Relaxed structures from a DFT study of F on C's site in a stack of monoclinic HfO2(001) between Ti3AlC(001) electrodes

They can include metastable forms and reference structures, such as a clean host or a free molecule. Learned potentials proposed many of the starting structures, and made any amorphous part.

A periodic cell (Al24C15FHf60O120Ti56, net moment 0.4 μB), relaxed in r2SCAN:
276
Lattice="11.465 0 0 0.1213 11.555 0 -0.1703 -0.0264 27.0617" pbc="T T T"
Ti 2.635 6.082 0.04
Al 8.411 8.846 0.024
Al 11.036 0.043 0.057
Al 8.325 3.097 0.222
Al 5.481 5.81 0.213
Al 2.583 8.817 0.176
Ti 1.106 1.589 1.826
Ti 3.937 1.589 1.823
Ti 6.913 10.23 1.835
Ti 1.155 4.43 1.881
Ti 9.755 7.332 1.938
C 2.498 0.133 1.953
C 8.24 0.12 2.043
Ti 6.769 1.516 1.987
C 5.416 3.011 2.039
Ti 3.96 4.411 2.009
Ti 6.941 7.374 2.001
C 5.469 8.775 1.992
C 11.207 8.785 2.019
Ti 9.755 10.212 1.986
Ti 4.085 10.261 2.003
Ti 9.697 1.558 2.063
C 11.145 3.007 2.051
Ti 9.779 4.499 2.133
C 2.579 5.89 2.108
C 8.318 5.894 2.072
Ti 1.112 7.287 2.057
Ti 4.045 7.313 2.14
Ti 1.174 10.243 2.079
Ti 6.868 4.456 2.22
Al 5.379 0.117 4.12
Ti 8.144 0.057 4.127
Al 11.111 0.146 4.093
Ti 2.585 0.241 4.06
Ti 5.307 2.87 4.087
Al 2.556 2.998 4.128
Ti 11.124 8.708 4.113
Al 2.618 8.782 4.104
Al 8.34 8.791 4.13
Ti 5.573 8.881 4.108
Al 8.292 2.99 4.162
Ti 11.272 3.054 4.152
Ti 2.517 5.772 4.186
Al 5.456 5.9 4.186
Al 11.189 5.891 4.179
Ti 8.389 5.989 4.212
Ti 1.189 10.237 6.036
Ti 9.701 1.565 6.148
F 5.442 2.982 6.148
Ti 4.019 7.374 6.146
C 2.526 0.13 6.161
C 8.252 0.118 6.23
C 5.486 8.798 6.186
C 11.211 8.782 6.213
Ti 9.757 10.202 6.185
Ti 4.115 10.293 6.22
Ti 1.131 1.59 6.272
C 11.16 3.014 6.254
Ti 4.005 4.441 6.313
Ti 6.925 4.431 6.276
Ti 9.785 4.497 6.286
C 2.605 5.889 6.29
Ti 1.122 7.289 6.278
Ti 6.955 7.398 6.288
Ti 3.953 1.539 6.44
Ti 6.797 1.473 6.414
C 8.311 5.904 6.37
Ti 9.741 7.371 6.403
Ti 6.937 10.227 6.427
Ti 1.183 4.422 6.481
Al 2.608 8.9 8.032
Al 11.077 0.048 8.082
Al 5.436 5.947 8.053
Al 8.395 2.955 8.168
Ti 2.303 0.013 8.268
Al 2.727 3.079 8.304
Al 11.129 5.867 8.262
Ti 5.418 8.63 8.268
Ti 11.379 8.964 8.331
Al 5.314 0.07 8.387
Ti 8.303 0.219 8.374
Ti 11.164 2.749 8.384
Ti 2.691 6.198 8.428
Ti 8.314 5.625 8.52
Al 8.474 8.892 8.48
Ti 5.684 3.677 9.268
O 10.219 5.849 9.922
O 2.437 0.71 10.028
O 3.449 3.275 10.008
O 5.686 8.25 10.153
O 7.982 0.642 10.272
O 7.288 4.663 10.349
O 11.291 8.65 10.257
O 5.22 11.504 10.299
O 0.257 2.406 10.356
O 2.573 6.734 10.463
Hf 6.344 6.42 10.884
Hf 1.804 8.538 10.887
Hf 3.984 1.571 11.02
Hf 10.881 4.132 10.95
Hf 7.804 2.585 11.136
Hf 8.959 10.586 11.053
Hf 0.797 0.66 11.24
O 5.77 2.589 11.34
Hf 3.158 4.973 11.288
Hf 10.078 7.394 11.286
Hf 5.416 9.797 11.371
O 10.35 0.11 11.716
O 1.169 4.72 11.7
O 8.077 7.079 11.698
O 3.471 9.421 11.675
O 9.617 3.086 12.164
O 5.048 5.421 12.184
O 7.329 10.053 12.212
O 2.704 0.774 12.446
O 0.492 7.608 12.391
O 1.216 10.166 12.465
O 3.534 3.174 12.582
O 10.341 5.588 12.568
O 8.034 1.045 12.718
O 5.812 7.882 12.66
O 9.648 8.855 12.779
O 7.359 3.844 13.012
O 0.448 1.652 13.056
O 2.813 6.074 13.162
O 5.079 10.841 13.158
Hf 9.925 1.225 13.515
Hf 5.409 3.573 13.454
Hf 0.801 5.832 13.544
Hf 7.675 8.172 13.489
Hf 3.051 10.462 13.521
Hf 9.04 4.54 13.872
Hf 4.512 6.852 13.932
Hf 11.439 9.174 13.873
Hf 6.882 11.517 13.921
Hf 2.207 2.226 13.983
O 5.756 1.734 14.22
O 1.253 4.003 14.32
O 8.213 6.398 14.307
O 3.548 8.628 14.287
O 10.547 10.993 14.328
O 9.963 2.874 14.847
O 5.435 5.146 14.851
O 0.881 7.474 14.933
O 7.758 9.794 14.855
O 3.077 0.505 14.974
O 8.454 0.777 15.213
O 3.864 3.111 15.188
O 10.789 5.42 15.173
O 6.236 7.728 15.204
O 1.615 10.031 15.153
O 10.29 8.79 15.619
O 8.029 4.249 15.706
O 1.12 1.903 15.78
O 3.551 6.575 15.821
O 5.891 11.221 15.792
Hf 4.758 1.423 16.131
Hf 0.206 3.735 16.129
Hf 7.131 6.057 16.14
Hf 2.551 8.341 16.144
Hf 9.46 10.648 16.119
Hf 8.514 2.436 16.524
Hf 10.86 7.049 16.544
Hf 6.293 9.372 16.548
Hf 1.615 0.095 16.582
Hf 3.953 4.723 16.558
O 6.501 2.169 16.883
O 1.943 4.471 16.903
O 4.285 9.115 16.896
O 8.859 6.697 16.978
O 11.194 11.294 16.951
O 3.52 0.393 17.549
O 10.398 2.701 17.471
O 5.853 5.029 17.516
O 1.289 7.318 17.532
O 8.193 9.637 17.511
O 8.805 0.553 17.782
O 4.235 2.85 17.777
O 11.149 5.179 17.799
O 6.595 7.491 17.809
O 2.033 9.78 17.824
O 8.144 3.496 18.345
O 10.491 8.138 18.339
O 1.245 1.1 18.405
O 3.599 5.684 18.448
O 5.931 10.34 18.414
Hf 10.694 0.824 18.742
Hf 6.139 3.153 18.729
Hf 1.585 5.445 18.765
Hf 8.486 7.781 18.779
Hf 3.932 10.072 18.782
Hf 2.991 1.81 19.183
Hf 9.864 4.177 19.156
Hf 5.334 6.465 19.193
Hf 0.755 8.754 19.198
Hf 7.672 11.081 19.171
O 6.618 1.339 19.523
O 1.984 3.576 19.502
O 4.335 8.232 19.539
O 11.352 10.589 19.621
O 9.05 6.035 19.677
O 10.75 2.496 20.037
O 3.888 0.133 20.148
O 1.655 7.08 20.133
O 6.264 4.773 20.163
O 8.567 9.406 20.152
O 4.676 2.738 20.346
O 9.243 0.401 20.368
O 0.127 5.023 20.447
O 7.009 7.35 20.417
O 2.45 9.642 20.537
O 8.779 3.85 20.948
O 11.127 8.409 21.003
O 6.631 10.801 21.003
O 1.957 1.48 21.076
O 4.355 6.176 21.062
Hf 5.521 1.008 21.332
Hf 0.993 3.304 21.341
Hf 7.915 5.658 21.439
Hf 3.391 7.944 21.436
Hf 10.287 10.289 21.403
Hf 9.236 2.045 21.715
Hf 4.846 4.325 21.795
Hf 0.223 6.639 21.819
Hf 7.094 8.996 21.827
Hf 2.458 11.224 21.924
O 2.79 3.957 22.11
O 7.275 1.632 22.216
O 5.083 8.732 22.208
O 0.505 10.892 22.388
O 11.132 2.266 22.503
O 9.725 5.968 22.501
O 2.094 6.856 22.67
O 4.232 0.032 22.781
O 6.678 4.635 22.831
O 9.056 9.227 22.758
O 9.555 0.229 22.942
O 5.024 2.454 22.886
O 7.422 7.196 22.974
O 0.519 4.728 23.14
O 2.839 9.334 23.294
O 8.858 3.142 23.567
O 11.319 7.772 23.604
O 4.43 5.31 23.67
O 6.771 10.085 23.668
O 1.932 0.715 23.874
Hf 2.471 4.884 23.921
Hf -0.075 0.857 23.979
Hf 9.312 7.394 24.046
Hf 6.972 2.538 24.071
Hf 4.795 9.778 24.113
Hf 3.771 1.586 24.321
Hf 10.276 4.324 24.301
Hf 6.145 6.162 24.428
Hf 8.634 10.677 24.37
Hf 1.609 8.144 24.503
O 5.352 7.975 24.871
O 7.621 0.821 24.965
O 11.124 2.62 25.05
O 2.654 3.212 25.013
O 8.214 5.936 24.992
O 2.264 6.403 25.177
O 5.358 2.37 25.297
O 10.542 11.263 25.327
O 9.032 8.865 25.408
O 4.303 11.453 25.408
Al 2.429 3.043 26.936
Ti 5.207 8.494 26.905
Ti 2.553 11.44 26.919
Ti 7.953 0.37 26.991
Ti 10.897 3.036 26.96
Ti 5.49 3.118 27.036
Ti 8.026 5.68 26.974
Al 10.926 5.832 26.963
Ti 11.071 8.732 26.987
Al 5.132 0.003 27.054

A periodic cell (Al24C15FHf60O120Ti56, net moment 0.1 μB), relaxed in r2SCAN:
276
Lattice="11.465 0 0 0.1213 11.555 0 -0.1703 -0.0264 27.0617" pbc="T T T"
Al 5.305 0.044 0.002
Ti 2.635 6.094 0.04
Al 8.416 8.853 0.024
Al 11.038 0.05 0.057
Al 8.329 3.105 0.217
Al 5.488 5.815 0.203
Al 2.59 8.826 0.181
Ti 1.119 1.605 1.822
Ti 3.951 1.593 1.843
Ti 6.91 10.245 1.839
Ti 1.154 4.443 1.885
Ti 9.773 7.332 1.939
C 2.503 0.14 1.962
C 8.246 0.127 2.045
Ti 6.794 1.543 1.995
Ti 3.963 4.418 1.995
Ti 6.954 7.388 1.988
C 5.474 8.783 1.997
C 11.213 8.792 2.021
Ti 9.753 10.212 1.984
Ti 4.085 10.263 2.017
Ti 9.71 1.559 2.059
C 5.421 3.021 2.07
C 11.151 3.014 2.053
Ti 9.772 4.493 2.14
C 2.584 5.898 2.109
C 8.329 5.907 2.068
Ti 1.129 7.306 2.069
Ti 4.064 7.308 2.137
Ti 1.168 10.261 2.079
Ti 6.873 4.481 2.19
Ti 8.157 0.066 4.125
Al 11.109 0.15 4.098
Ti 2.57 0.246 4.064
Al 5.379 0.165 4.148
Ti 5.343 2.937 4.13
Ti 11.28 3.046 4.148
Ti 11.13 8.728 4.116
Al 2.625 8.785 4.109
Al 8.342 8.796 4.127
Ti 5.579 8.88 4.109
Al 2.595 3.003 4.158
Al 8.245 3.003 4.189
Ti 2.545 5.769 4.182
Al 5.462 5.856 4.213
Al 11.195 5.893 4.177
Ti 8.367 5.981 4.204
Ti 1.183 10.259 6.041
Ti 9.709 1.56 6.147
C 2.548 0.157 6.162
C 8.228 0.155 6.231
C 11.161 3.018 6.248
Ti 4.044 7.358 6.152
C 5.488 8.809 6.187
C 11.212 8.786 6.209
Ti 9.729 10.197 6.195
Ti 4.101 10.293 6.2
Ti 1.156 1.613 6.278
Ti 6.761 1.57 6.309
Ti 4.066 4.374 6.331
Ti 6.87 4.399 6.288
Ti 9.762 4.481 6.265
C 2.641 5.86 6.273
Ti 1.148 7.294 6.263
Ti 6.973 7.426 6.28
Ti 4.012 1.581 6.421
Ti 1.187 4.427 6.449
C 8.286 5.889 6.35
Ti 9.757 7.348 6.383
Ti 6.904 10.28 6.41
F 5.511 3.006 7.27
Al 2.613 8.891 8.03
Al 11.076 0.05 8.08
Al 5.434 6.019 8.085
Al 8.494 2.949 8.204
Al 11.13 5.857 8.249
Ti 2.316 0.012 8.26
Al 2.585 3.069 8.337
Ti 5.432 8.661 8.273
Ti 11.369 8.956 8.322
Al 5.3 0.006 8.413
Ti 8.295 0.217 8.375
Ti 11.18 2.758 8.386
Ti 2.68 6.191 8.382
Ti 8.304 5.637 8.505
Al 8.467 8.884 8.462
Ti 5.954 3.763 9.186
O 10.24 5.849 9.916
O 2.42 0.572 10.065
O 3.147 3.249 10.075
O 5.69 8.249 10.155
O 7.996 0.613 10.28
O 7.366 4.686 10.338
O 11.311 8.658 10.254
O 5.221 11.504 10.324
O 0.256 2.4 10.36
O 2.555 6.681 10.423
Hf 6.351 6.428 10.893
Hf 1.816 8.5 10.88
Hf 3.945 1.599 10.964
Hf 10.864 4.123 10.953
Hf 7.8 2.547 11.133
Hf 8.967 10.542 11.051
O 5.746 2.638 11.22
Hf 0.78 0.653 11.254
Hf 3.141 4.948 11.312
Hf 10.079 7.398 11.27
Hf 5.409 9.797 11.379
O 10.338 0.096 11.725
O 1.146 4.724 11.715
O 8.082 7.088 11.7
O 3.467 9.393 11.677
O 9.612 3.072 12.172
O 5.045 5.421 12.18
O 7.33 10.046 12.212
O 2.719 0.789 12.448
O 0.494 7.599 12.383
O 1.215 10.166 12.46
O 3.549 3.179 12.594
O 10.322 5.585 12.57
O 8.016 1.047 12.725
O 5.813 7.874 12.663
O 9.652 8.853 12.781
O 7.346 3.832 12.992
O 0.445 1.641 13.066
O 2.804 6.07 13.161
O 5.078 10.808 13.177
Hf 9.914 1.22 13.518
Hf 5.405 3.582 13.461
Hf 0.783 5.827 13.546
Hf 7.676 8.169 13.492
Hf 3.044 10.464 13.516
Hf 9.027 4.53 13.865
Hf 4.504 6.854 13.931
Hf 11.438 9.173 13.87
Hf 6.873 11.511 13.923
Hf 2.21 2.223 13.984
O 5.742 1.73 14.206
O 1.251 4.001 14.322
O 8.202 6.389 14.304
O 3.536 8.625 14.285
O 10.544 10.989 14.331
O 9.956 2.871 14.849
O 5.427 5.145 14.85
O 0.873 7.473 14.931
O 7.754 9.791 14.858
O 3.073 0.501 14.975
O 8.45 0.773 15.213
O 3.86 3.11 15.195
O 10.78 5.416 15.173
O 6.23 7.725 15.206
O 1.611 10.032 15.151
O 10.285 8.787 15.618
O 8.014 4.242 15.698
O 1.12 1.903 15.782
O 3.547 6.575 15.822
O 5.891 11.224 15.798
Hf 4.753 1.421 16.132
Hf 0.203 3.732 16.128
Hf 7.127 6.055 16.141
Hf 2.546 8.341 16.143
Hf 9.457 10.645 16.12
Hf 8.51 2.434 16.523
Hf 10.856 7.048 16.543
Hf 6.289 9.371 16.549
Hf 1.611 0.095 16.583
Hf 3.946 4.723 16.561
O 6.496 2.17 16.881
O 1.938 4.47 16.905
O 4.28 9.116 16.896
O 8.854 6.695 16.977
O 11.191 11.294 16.953
O 3.516 0.394 17.55
O 10.393 2.7 17.471
O 5.848 5.03 17.516
O 1.284 7.318 17.531
O 8.189 9.636 17.512
O 8.8 0.554 17.782
O 4.231 2.851 17.78
O 11.144 5.179 17.799
O 6.591 7.491 17.811
O 2.029 9.78 17.825
O 8.139 3.5 18.342
O 10.487 8.138 18.338
O 1.242 1.1 18.406
O 3.594 5.685 18.45
O 5.927 10.34 18.416
Hf 10.69 0.825 18.742
Hf 6.135 3.155 18.729
Hf 1.58 5.446 18.767
Hf 8.482 7.783 18.779
Hf 3.928 10.074 18.783
Hf 2.986 1.812 19.184
Hf 9.859 4.178 19.156
Hf 5.33 6.467 19.193
Hf 0.75 8.755 19.198
Hf 7.668 11.082 19.171
O 6.615 1.341 19.524
O 1.981 3.578 19.504
O 4.331 8.234 19.539
O 11.348 10.591 19.621
O 9.046 6.036 19.677
O 10.746 2.499 20.038
O 3.885 0.134 20.149
O 1.652 7.082 20.134
O 6.261 4.775 20.164
O 8.563 9.408 20.153
O 4.673 2.74 20.348
O 9.24 0.403 20.369
O 0.124 5.026 20.449
O 7.005 7.352 20.419
O 2.447 9.644 20.539
O 8.775 3.852 20.948
O 11.123 8.412 21.002
O 6.627 10.804 21.004
O 1.954 1.483 21.077
O 4.351 6.178 21.064
Hf 5.518 1.011 21.332
Hf 0.99 3.306 21.343
Hf 7.914 5.661 21.439
Hf 3.389 7.947 21.437
Hf 10.286 10.292 21.403
Hf 9.234 2.048 21.715
Hf 4.843 4.328 21.796
Hf 0.222 6.641 21.819
Hf 7.09 8.999 21.827
Hf 2.456 11.228 21.925
O 2.787 3.96 22.114
O 7.273 1.634 22.218
O 5.08 8.736 22.21
O 0.503 10.896 22.389
O 11.13 2.268 22.502
O 9.723 5.973 22.5
O 2.092 6.86 22.671
O 4.23 0.036 22.784
O 6.675 4.638 22.832
O 9.053 9.231 22.758
O 9.553 0.233 22.943
O 5.022 2.457 22.887
O 7.42 7.201 22.976
O 0.515 4.733 23.145
O 2.836 9.341 23.297
O 8.856 3.146 23.565
O 11.318 7.777 23.602
O 4.429 5.316 23.672
O 6.768 10.091 23.668
O 1.931 0.722 23.872
Hf 2.468 4.887 23.924
Hf -0.076 0.863 23.98
Hf 9.312 7.402 24.042
Hf 6.97 2.541 24.07
Hf 4.793 9.785 24.115
Hf 3.769 1.591 24.322
Hf 10.267 4.333 24.305
Hf 6.144 6.169 24.425
Hf 8.631 10.682 24.369
Hf 1.607 8.149 24.504
O 5.351 7.982 24.872
O 7.617 0.825 24.966
O 11.119 2.628 25.049
O 2.653 3.216 25.017
O 8.224 5.929 24.981
O 2.267 6.41 25.177
O 5.355 2.385 25.298
O 10.54 11.269 25.329
O 9.022 8.87 25.405
O 4.304 11.462 25.414
Al 2.436 3.048 26.942
Ti 5.213 8.507 26.906
Ti 2.56 11.447 26.928
Ti 7.956 0.377 26.991
Ti 10.903 3.044 26.962
Ti 5.487 3.112 27.046
Ti 8.044 5.693 26.965
Al 10.935 5.839 26.968
Ti 11.082 8.736 26.99

A periodic cell (Al24C15FHf60O120Ti56, net moment 0.2 μB), relaxed in r2SCAN:
276
Lattice="11.465 0 0 0.1213 11.555 0 -0.1703 -0.0264 27.0617" pbc="T T T"
Al 5.277 0.024 0.006
Al 11.014 0.036 0.045
Ti 2.612 6.086 0.037
Al 8.393 8.841 0.013
Al 8.311 3.099 0.21
Al 5.462 5.801 0.199
Al 2.56 8.81 0.186
Ti 1.078 1.579 1.808
Ti 3.901 1.59 1.829
Ti 6.894 10.207 1.828
Ti 1.144 4.417 1.865
Ti 9.728 7.343 1.933
C 2.473 0.124 1.952
C 8.216 0.109 2.018
Ti 6.732 1.492 1.981
Ti 9.672 1.559 2.047
C 11.129 3.006 2.03
Ti 3.935 4.41 1.994
Ti 6.919 7.364 1.985
C 5.443 8.764 1.996
C 11.186 8.781 2.019
Ti 4.058 10.248 2.014
Ti 9.737 10.209 1.976
C 5.392 3.011 2.084
Ti 9.796 4.53 2.083
C 2.553 5.885 2.107
C 8.308 5.898 2.061
Ti 1.079 7.274 2.065
Ti 4.026 7.299 2.143
Ti 1.148 10.235 2.077
Ti 6.853 4.472 2.189
Al 8.483 3.082 4.03
Ti 8.105 0.014 4.099
Al 5.33 0.114 4.109
Al 11.082 0.149 4.077
Ti 2.525 0.225 4.057
Ti 5.183 2.872 4.131
Al 2.511 2.98 4.126
Ti 11.263 3.043 4.14
Ti 11.094 8.716 4.119
Al 2.593 8.766 4.118
Ti 5.542 8.849 4.114
Al 8.3 8.775 4.128
Ti 2.495 5.752 4.182
Al 5.434 5.846 4.188
Al 11.16 5.886 4.179
Ti 8.335 5.985 4.209
F 6.94 2.794 5.104
Ti 1.137 10.241 6.038
C 2.493 0.125 6.159
C 8.158 0.191 6.173
Ti 9.687 1.547 6.154
C 11.129 3.013 6.246
Ti 4.018 7.317 6.158
C 5.443 8.782 6.204
C 11.157 8.782 6.222
Ti 9.684 10.21 6.178
Ti 4.08 10.289 6.221
Ti 1.111 1.598 6.288
Ti 3.984 4.313 6.288
Ti 6.799 4.431 6.271
Ti 9.752 4.493 6.291
C 2.601 5.857 6.291
Ti 1.096 7.282 6.263
Ti 6.913 7.382 6.326
C 8.252 5.881 6.399
Ti 9.703 7.352 6.415
Ti 6.888 10.222 6.4
Ti 6.521 1.433 6.498
Ti 3.918 1.581 6.468
Ti 1.148 4.422 6.453
Al 2.571 8.879 8.017
Al 11.029 0.044 8.076
Al 8.281 2.95 8.077
Al 5.4 5.826 8.153
Ti 8.256 0.199 8.3
Al 2.585 3.075 8.319
Al 11.127 5.871 8.261
Ti 5.372 8.579 8.287
Ti 11.327 8.965 8.337
Ti 2.373 11.538 8.277
Al 5.254 0.029 8.433
Ti 11.105 2.758 8.383
Ti 2.642 6.188 8.427
Al 8.406 8.954 8.445
Ti 5.39 3.11 8.495
Ti 8.329 5.572 8.578
O 2.445 0.653 10.044
O 3.437 3.224 9.974
O 10.324 5.862 9.952
O 8.039 0.902 10.174
O 5.742 8.261 10.156
O 0.231 2.374 10.345
O 11.281 8.605 10.265
O 5.255 11.457 10.354
O 2.541 6.721 10.453
O 7.622 4.824 10.55
Hf 6.419 6.419 10.896
Hf 1.806 8.536 10.87
Hf 4.017 1.56 11.008
Hf 10.925 4.124 10.963
Hf 7.765 2.819 11.11
Hf 8.821 10.901 11.117
Hf 3.183 4.948 11.228
Hf 0.825 0.638 11.255
O 5.798 2.544 11.432
Hf 10.129 7.372 11.352
Hf 5.417 9.749 11.413
O 10.378 0.101 11.741
O 1.207 4.693 11.711
O 8.117 7.255 11.653
O 3.473 9.39 11.695
O 5.084 5.373 12.096
O 9.614 3.09 12.165
O 7.334 10.044 12.263
O 0.55 7.609 12.409
O 2.729 0.765 12.452
O 1.225 10.178 12.474
O 3.532 3.17 12.565
O 10.38 5.593 12.581
O 8.084 0.914 12.66
O 5.837 7.847 12.663
O 9.699 8.784 12.889
O 0.467 1.66 13.057
O 7.375 3.823 13.065
O 2.858 6.056 13.142
O 5.089 10.804 13.206
Hf 5.403 3.551 13.445
Hf 9.947 1.236 13.526
Hf 7.711 8.192 13.507
Hf 3.061 10.46 13.535
Hf 0.853 5.832 13.553
Hf 9.071 4.544 13.887
Hf 4.526 6.849 13.929
Hf 11.465 9.178 13.895
Hf 6.883 11.506 13.948
Hf 2.227 2.225 13.982
O 5.777 1.723 14.234
O 1.281 4.006 14.331
O 8.216 6.387 14.28
O 3.56 8.619 14.296
O 10.57 11.008 14.342
O 5.451 5.153 14.832
O 9.992 2.88 14.853
O 0.905 7.47 14.946
O 7.787 9.804 14.885
O 3.096 0.511 14.982
O 8.465 0.802 15.2
O 3.889 3.114 15.178
O 10.809 5.424 15.177
O 6.26 7.739 15.21
O 1.645 10.036 15.169
O 8.066 4.264 15.72
O 10.341 8.817 15.667
O 1.142 1.908 15.785
O 3.57 6.575 15.824
O 5.914 11.225 15.824
Hf 4.774 1.426 16.14
Hf 0.227 3.739 16.136
Hf 7.144 6.062 16.136
Hf 9.477 10.663 16.128
Hf 2.572 8.343 16.156
Hf 8.531 2.445 16.531
Hf 1.633 0.102 16.592
Hf 3.972 4.724 16.555
Hf 10.881 7.053 16.553
Hf 6.314 9.369 16.567
O 6.518 2.183 16.883
O 1.963 4.475 16.906
O 4.304 9.117 16.905
O 8.872 6.717 16.965
O 11.212 11.312 16.956
O 10.414 2.707 17.476
O 5.871 5.034 17.509
O 1.31 7.321 17.542
O 8.215 9.644 17.526
O 3.538 0.396 17.559
O 8.817 0.561 17.778
O 4.249 2.854 17.776
O 11.167 5.182 17.802
O 6.611 7.493 17.813
O 2.049 9.784 17.832
O 1.262 1.104 18.414
O 8.159 3.497 18.354
O 3.618 5.683 18.45
O 10.51 8.123 18.358
O 5.947 10.332 18.433
Hf 10.709 0.83 18.746
Hf 6.154 3.158 18.732
Hf 1.603 5.449 18.77
Hf 8.503 7.786 18.783
Hf 3.946 10.075 18.791
Hf 3.007 1.815 19.189
Hf 9.88 4.182 19.16
Hf 5.349 6.47 19.195
Hf 0.772 8.757 19.205
Hf 7.688 11.085 19.178
O 6.626 1.341 19.521
O 1.997 3.579 19.503
O 4.344 8.232 19.54
O 11.36 10.59 19.619
O 9.057 6.035 19.674
O 10.764 2.501 20.04
O 1.672 7.081 20.14
O 3.9 0.135 20.155
O 6.277 4.776 20.163
O 8.582 9.407 20.159
O 4.688 2.742 20.346
O 9.255 0.407 20.366
O 0.139 5.029 20.447
O 7.022 7.354 20.418
O 2.463 9.644 20.539
O 8.794 3.855 20.951
O 11.145 8.415 21.01
O 6.651 10.809 21.012
O 1.972 1.486 21.081
O 4.37 6.18 21.066
Hf 5.533 1.012 21.336
Hf 1.003 3.307 21.342
Hf 7.925 5.661 21.44
Hf 3.403 7.946 21.44
Hf 10.297 10.291 21.404
Hf 9.244 2.049 21.718
Hf 4.855 4.327 21.796
Hf 0.237 6.642 21.822
Hf 7.107 8.999 21.83
Hf 2.471 11.227 21.925
O 2.8 3.965 22.107
O 7.283 1.642 22.217
O 5.094 8.74 22.206
O 0.516 10.899 22.381
O 11.141 2.269 22.501
O 9.735 5.972 22.502
O 2.107 6.86 22.673
O 4.246 0.035 22.784
O 6.685 4.64 22.83
O 9.07 9.228 22.762
O 9.562 0.233 22.939
O 5.03 2.457 22.886
O 7.431 7.201 22.975
O 0.531 4.73 23.135
O 2.848 9.34 23.293
O 8.863 3.143 23.567
O 11.33 7.771 23.608
O 4.438 5.311 23.671
O 6.783 10.078 23.672
O 1.942 0.71 23.873
Hf 2.48 4.885 23.922
Hf -0.063 0.856 23.974
Hf 9.322 7.393 24.049
Hf 6.977 2.542 24.076
Hf 4.805 9.785 24.112
Hf 3.777 1.586 24.323
Hf 10.285 4.325 24.291
Hf 6.146 6.172 24.423
Hf 8.648 10.677 24.37
Hf 1.618 8.151 24.505
O 5.341 7.978 24.87
O 7.614 0.815 24.954
O 11.128 2.618 25.038
O 2.651 3.207 25.005
O 8.212 5.937 24.985
O 2.265 6.405 25.174
O 5.356 2.386 25.297
O 10.559 11.248 25.311
O 9.043 8.866 25.41
O 4.306 11.452 25.41
Al 2.418 3.037 26.926
Ti 10.893 3.034 26.943
Al 10.92 5.836 26.946
Ti 5.18 8.493 26.906
Ti 2.534 11.427 26.918
Ti 7.92 0.371 26.978
Ti 8.018 5.693 26.96
Ti 11.053 8.726 26.98
Ti 5.462 3.097 27.051
